Relaxed structures: KPb2PCl2

In KPb2PCl2 at 2 GPa, every Cl atom was replaced by F, Br or I. Each began in the structure of KPb2PCl2, and the atoms and the lattice relaxed at 2 GPa within its symmetry.

KPb2PCl2 (P-6m2), at 2 GPa, relaxed in PBEsol (Quantum ESPRESSO):
{"group": "P-6m2", "cell": {"a": 4.02, "c": 11.404}, "sites": [["Cl", "2i", "2/3", "1/3", 0.3329], ["K", "1d", "1/3", "2/3", 0.5], ["P", "1a", 0, 0, 0], ["Pb", "2h", "1/3", "2/3", 0.1479]]}

KPb2PF2 (P-6m2), at 2 GPa, relaxed in PBEsol (Quantum ESPRESSO):
{"group": "P-6m2", "cell": {"a": 3.802, "c": 10.094}, "sites": [["F", "2i", "2/3", "1/3", 0.3439], ["K", "1d", "1/3", "2/3", 0.5], ["P", "1a", 0, 0, 0], ["Pb", "2h", "1/3", "2/3", 0.1723]]}

KPb2PBr2 (P-6m2), at 2 GPa, relaxed in PBEsol (Quantum ESPRESSO):
{"group": "P-6m2", "cell": {"a": 4.072, "c": 11.934}, "sites": [["Br", "2i", "2/3", "1/3", 0.3274], ["K", "1d", "1/3", "2/3", 0.5], ["P", "1a", 0, 0, 0], ["Pb", "2h", "1/3", "2/3", 0.1403]]}

KPb2PI2 (P-6m2), at 2 GPa, relaxed in PBEsol (Quantum ESPRESSO):
{"group": "P-6m2", "cell": {"a": 4.158, "c": 12.67}, "sites": [["I", "2i", "2/3", "1/3", 0.3189], ["K", "1d", "1/3", "2/3", 0.5], ["P", "1a", 0, 0, 0], ["Pb", "2h", "1/3", "2/3", 0.1303]]}
